Relaxed structures: P213 CoSi(100) on Immm LiC(112)

5 cells of CoSi(100) on 4 of LiC(112), with [011] along [1-10]; the film is strained by +1.8% and −3.5% in the plane and +0.9% along its normal. The learned potential PET-MAD placed the film on the substrate, for up to three pairs of terminations. DFT then relaxed up to 6 Å on each side of the interface, with the rest of the substrate held and the rest of the film rigid, and the same atoms of each slab alone.

The interface (80 C, 60 Co, 80 Li and 60 Si atoms), relaxed in r2SCAN+rVV10:
280
Lattice="1.287 5.8591 0 -14.761 5.8591 0 0 0 44.8" pbc="T T F"
C -4.04 3.183 6.57
C -0.028 3.183 6.57
C -10.777 9.042 6.57
C -6.765 9.042 6.57
Li -1.92 2.285 6.714
Li -12.668 8.144 6.714
Li -8.656 8.144 6.714
Li -4.645 8.144 6.714
Li -9.331 4.927 6.839
Li -5.319 4.927 6.839
Li -1.307 4.927 6.839
Li -12.056 10.786 6.839
C -7.258 4.074 6.937
C -3.246 4.074 6.937
C 0.766 4.074 6.937
C -9.983 9.934 6.937
C -13.153 6.513 8.324
C -9.141 6.513 8.324
C -5.129 6.513 8.324
C -1.117 6.513 8.324
Li -11.081 5.475 8.6
Li -7.069 5.475 8.6
Li -3.057 5.475 8.6
Li 0.955 5.475 8.6
Li -3.787 2.548 8.698
Li 0.225 2.548 8.698
Li -10.524 8.407 8.698
Li -6.512 8.407 8.698
C -1.708 1.489 8.936
C -12.457 7.348 8.936
C -8.445 7.348 8.936
C -4.433 7.348 8.936
C -7.573 3.975 10.376
C -3.561 3.975 10.376
C 0.451 3.975 10.376
C -10.298 9.834 10.376
Li -5.476 2.922 10.582
Li -1.464 2.922 10.582
Li -12.213 8.782 10.582
Li -8.201 8.782 10.582
Li -12.92 5.875 10.652
Li -8.908 5.875 10.652
Li -4.896 5.875 10.652
Li -0.884 5.875 10.652
C -10.825 4.838 10.86
C -6.813 4.838 10.86
C -2.801 4.838 10.86
C -13.55 10.697 10.86
C -1.949 1.436 12.315
C -12.698 7.295 12.315
C -8.686 7.295 12.315
C -4.674 7.295 12.315
Li -14.612 6.254 12.527
Li -10.6 6.254 12.527
Li -6.588 6.254 12.527
Li -2.576 6.254 12.527
Li -7.309 3.341 12.612
Li -3.297 3.341 12.612
Li 0.715 3.341 12.612
Li -10.034 9.2 12.612
C -5.211 2.299 12.823
C -1.199 2.299 12.823
C -11.948 8.158 12.823
C -7.936 8.158 12.823
C -11.1 4.754 14.269
C -7.088 4.754 14.269
C -3.075 4.754 14.269
C 0.936 4.754 14.269
Li -9.002 3.713 14.481
Li -4.989 3.713 14.481
Li -0.978 3.713 14.481
Li -11.726 9.572 14.481
Li -1.698 0.8 14.565
Li -12.447 6.659 14.565
Li -8.435 6.659 14.565
Li -4.423 6.659 14.565
C -10.349 5.618 14.777
C -6.337 5.618 14.777
C -2.325 5.618 14.777
C -13.074 11.477 14.777
C -5.489 2.213 16.223
C -1.477 2.213 16.223
C -12.226 8.072 16.223
C -8.214 8.072 16.223
Li -14.14 7.031 16.434
Li -10.128 7.031 16.434
Li -6.116 7.031 16.434
Li -2.104 7.031 16.434
Li -6.836 4.118 16.519
Li -2.824 4.118 16.519
Li -13.573 9.977 16.519
Li -9.561 9.977 16.519
C -4.738 3.077 16.731
C -0.726 3.077 16.731
C -11.475 8.936 16.731
C -7.463 8.936 16.731
C -10.627 5.532 18.176
C -6.615 5.532 18.176
C -2.603 5.532 18.176
C -13.352 11.391 18.176
Li -8.529 4.49 18.388
Li -4.517 4.49 18.388
Li -0.505 4.49 18.388
Li -11.254 10.349 18.388
Li -1.225 1.577 18.473
Li -11.974 7.437 18.473
Li -7.962 7.436 18.473
Li -3.95 7.436 18.473
C -13.888 6.395 18.685
C -9.876 6.395 18.685
C -5.864 6.395 18.685
C -1.852 6.395 18.685
C -5 3.003 20.085
C -1.009 2.978 20.135
C -7.747 8.86 20.121
C -11.752 8.835 20.177
Li -2.906 1.956 20.298
Li -5.613 7.841 20.322
Li -6.359 4.948 20.424
Li -2.337 4.906 20.385
Li -13.668 7.795 20.389
Li -9.665 7.788 20.388
C -8.253 3.88 20.548
C -4.24 3.891 20.525
Li -10.414 4.897 20.504
Li -13.092 10.774 20.458
C -0.249 3.855 20.598
C -11.037 9.702 20.727
C -2.115 6.357 22.007
Li -4.082 5.352 22.12
C -6.071 6.398 22.13
Li -0.108 5.268 22.2
C -10.209 6.27 22.228
C -14.228 6.368 22.169
Li -4.596 2.505 22.289
Li -8.053 5.235 22.295
Li -7.458 8.232 22.254
Li -12.198 5.279 22.431
Li -0.793 2.402 22.453
C -5.287 7.263 22.588
Li -11.481 8.264 22.561
C -2.711 1.315 22.655
C -9.383 7.091 22.686
C -13.457 7.181 22.73
C -8.42 3.752 23.795
C -4.253 4.059 23.807
Li -6.183 3.116 23.936
C -0.4 4.027 23.959
Li -1.987 5.508 24.071
C -11.601 9.966 24.265
Li -13.297 11.281 24.291
Li -9.828 5.269 24.432
Li -8.736 8.208 24.371
Li -13.271 8.558 24.447
Li -2.746 2.61 24.469
Li -5.379 6.225 24.599
C -3.834 4.716 24.801
C -0.633 3.149 24.854
C -7.899 3.555 24.927
C -10.53 9.642 24.887
Co -0.778 2.139 26.382
Co -3.297 5.511 26.378
Co -11.871 10.292 26.42
Co -7.062 3.251 26.508
Si -3.842 7.811 26.498
Si -9.906 8.946 26.534
Si -1.325 4.356 26.551
Si -7.553 5.519 26.587
Si -13.647 6.67 26.557
Co -9.438 6.756 26.637
Si -1.45 6.838 27.02
Si -5.195 4.467 27.173
Si -11.332 5.68 27.183
Si -7.635 7.983 27.213
Si -13.729 9.204 27.21
Co -3.191 3.156 27.4
Co 0.506 5.549 27.361
Co -5.654 6.664 27.4
Co -11.809 7.864 27.425
Co -9.377 4.346 27.452
Co -5.614 2.745 28.639
Co -1.893 5.128 28.623
Co -14.216 7.453 28.643
Co -10.481 9.796 28.633
Si -1.368 2.82 28.681
Si -7.528 3.997 28.724
Co -8.014 6.254 28.745
Si -3.799 6.335 28.672
Si -9.961 7.499 28.729
Si -12.402 11.025 28.665
Si -3.76 3.865 29.494
Si -9.933 5.043 29.525
Si -0.046 6.22 29.491
Si -6.189 7.379 29.521
Si -12.363 8.561 29.511
Co -3.313 1.66 29.581
Co 0.417 4.011 29.567
Co -5.724 5.165 29.585
Co -11.92 6.345 29.589
Co -8.19 8.69 29.595
Co -0.912 2.122 30.858
Co -7.064 3.284 30.874
Si -1.427 4.386 30.897
Si -7.575 5.547 30.927
Co -3.346 5.629 30.858
Si -13.757 6.726 30.904
Co -9.51 6.808 30.884
Si -3.858 7.894 30.907
Si -10.03 9.073 30.908
Co -11.948 10.323 30.857
Si -5.196 4.52 31.724
Si -11.357 5.692 31.724
Si -1.471 6.864 31.724
Si -7.633 8.036 31.724
Si -13.795 9.207 31.724
Co -3.219 3.203 31.78
Co -9.381 4.375 31.78
Co 0.505 5.547 31.78
Co -5.656 6.719 31.78
Co -11.818 7.891 31.78
Co -5.614 2.756 33.069
Si -1.379 2.837 33.113
Si -7.541 4.009 33.113
Co -1.889 5.1 33.069
Co -8.051 6.272 33.069
Si -3.817 6.353 33.113
Co -14.213 7.443 33.069
Si -9.978 7.524 33.113
Co -10.489 9.787 33.069
Si -12.416 11.04 33.113
Si -3.769 3.868 33.921
Si -9.931 5.04 33.921
Si -0.045 6.212 33.921
Si -6.207 7.384 33.921
Si -12.368 8.556 33.921
Co -3.304 1.668 33.969
Co 0.42 4.011 33.969
Co -5.742 5.183 33.969
Co -11.903 6.355 33.969
Co -8.179 8.698 33.969
Co -0.923 2.121 35.236
Co -7.085 3.293 35.236
Co -3.36 5.637 35.236
Co -9.522 6.809 35.236
Co -11.96 10.324 35.236
Si -1.425 4.381 35.308
Si -7.587 5.553 35.308
Si -13.749 6.725 35.308
Si -3.863 7.897 35.308
Si -10.025 9.069 35.308
Co -3.229 3.219 36.117
Co -9.391 4.39 36.117
Si -5.199 4.526 36.123
Co 0.496 5.562 36.117
Si -11.361 5.698 36.123
Co -5.666 6.734 36.117
Si -1.475 6.87 36.123
Co -11.828 7.906 36.117
Si -7.637 8.042 36.123
Si -13.798 9.213 36.123
Co -5.637 2.726 37.409
Co -1.913 5.069 37.409
Co -8.074 6.241 37.409
Co -14.236 7.413 37.409
Co -10.512 9.757 37.409
Si -1.388 2.827 37.635
Si -7.549 3.999 37.635
Si -3.825 6.343 37.635
Si -9.987 7.514 37.635
Si -12.424 11.03 37.635
Co -3.28 1.714 38.216
Co 0.445 4.058 38.216
Co -5.717 5.229 38.216
Co -11.879 6.401 38.216
Co -8.154 8.745 38.216
Si -3.838 3.919 38.294
Si -10 5.091 38.294
Si -0.113 6.263 38.294
Si -6.275 7.435 38.294
Si -12.437 8.606 38.294

The strained slab of P213 CoSi(100) alone (60 Co and 60 Si atoms), relaxed in r2SCAN+rVV10:
120
Lattice="1.287 5.8591 0 -14.761 5.8591 0 0 0 25.6" pbc="T T F"
Si -1.385 4.329 6.925
Si -7.546 5.501 6.925
Si -13.708 6.672 6.925
Si -3.822 7.844 6.925
Si -9.984 9.016 6.925
Co -0.865 2.118 6.969
Co -7.027 3.29 6.969
Co -3.302 5.633 6.969
Co -9.464 6.805 6.969
Co -11.902 10.321 6.969
Si -5.184 4.497 7.522
Si -11.346 5.669 7.522
Si -1.46 6.841 7.522
Si -7.622 8.013 7.522
Si -13.784 9.184 7.522
Co -3.225 3.183 7.784
Co -9.387 4.355 7.784
Co 0.499 5.527 7.784
Co -5.663 6.698 7.784
Co -11.824 7.87 7.784
Co -5.576 2.77 9.063
Si -1.35 2.846 9.074
Si -7.512 4.018 9.074
Co -1.851 5.114 9.063
Co -8.013 6.285 9.063
Si -3.788 6.361 9.074
Co -14.175 7.457 9.063
Si -9.949 7.533 9.074
Co -10.451 9.801 9.063
Si -12.387 11.049 9.074
Si -3.743 3.892 9.885
Si -9.905 5.064 9.885
Si -0.019 6.236 9.885
Si -6.181 7.407 9.885
Si -12.342 8.579 9.885
Co -3.285 1.679 9.958
Co 0.439 4.023 9.958
Co -5.722 5.195 9.958
Co -11.884 6.367 9.958
Co -8.16 8.71 9.958
Co -0.89 2.14 11.245
Co -7.052 3.312 11.245
Co -3.327 5.655 11.245
Co -9.489 6.827 11.245
Co -11.926 10.343 11.245
Si -5.127 2.061 11.288
Si -1.403 4.404 11.288
Si -7.565 5.576 11.288
Si -13.727 6.748 11.288
Si -10.002 9.091 11.288
Si -5.176 4.543 12.102
Si -11.338 5.715 12.102
Si -1.452 6.886 12.102
Si -7.614 8.058 12.102
Si -13.776 9.23 12.102
Co -3.2 3.226 12.159
Co -9.362 4.398 12.159
Co 0.525 5.57 12.159
Co -5.637 6.742 12.159
Co -11.799 7.913 12.159
Co -5.595 2.779 13.447
Co -1.87 5.123 13.447
Co -8.032 6.295 13.447
Co -14.194 7.466 13.447
Co -10.469 9.81 13.447
Si -1.36 2.86 13.492
Si -7.522 4.032 13.492
Si -3.798 6.375 13.492
Si -9.959 7.547 13.492
Si -12.397 11.063 13.492
Co -3.285 1.69 14.348
Si -3.75 3.891 14.3
Co 0.44 4.034 14.348
Si -9.912 5.063 14.3
Co -5.722 5.206 14.348
Si -0.026 6.235 14.3
Co -11.884 6.378 14.348
Si -6.187 7.407 14.3
Si -12.349 8.578 14.3
Co -8.16 8.721 14.348
Co -0.904 2.144 15.615
Co -7.066 3.316 15.615
Co -3.341 5.66 15.615
Co -9.503 6.831 15.615
Co -11.94 10.347 15.615
Si -5.131 2.06 15.687
Si -1.406 4.404 15.687
Si -7.568 5.576 15.687
Si -13.73 6.748 15.687
Si -10.005 9.091 15.687
Co -3.21 3.241 16.495
Co -9.371 4.413 16.495
Si -5.18 4.549 16.502
Co 0.515 5.585 16.495
Si -11.342 5.721 16.502
Co -5.647 6.757 16.495
Si -1.456 6.893 16.502
Co -11.809 7.928 16.495
Si -7.617 8.064 16.502
Si -13.779 9.236 16.502
Co -5.618 2.749 17.788
Co -1.893 5.092 17.788
Co -8.055 6.264 17.788
Co -14.217 7.436 17.788
Co -10.493 9.78 17.788
Si -1.369 2.85 18.014
Si -7.53 4.022 18.014
Si -3.806 6.365 18.014
Si -9.968 7.537 18.014
Si -12.405 11.053 18.014
Co -3.26 1.737 18.595
Co 0.464 4.08 18.595
Co -5.698 5.252 18.595
Co -11.86 6.424 18.595
Co -8.135 8.768 18.595
Si -3.819 3.942 18.672
Si -9.98 5.114 18.672
Si -0.094 6.286 18.672
Si -6.256 7.457 18.672
Si -12.418 8.629 18.672
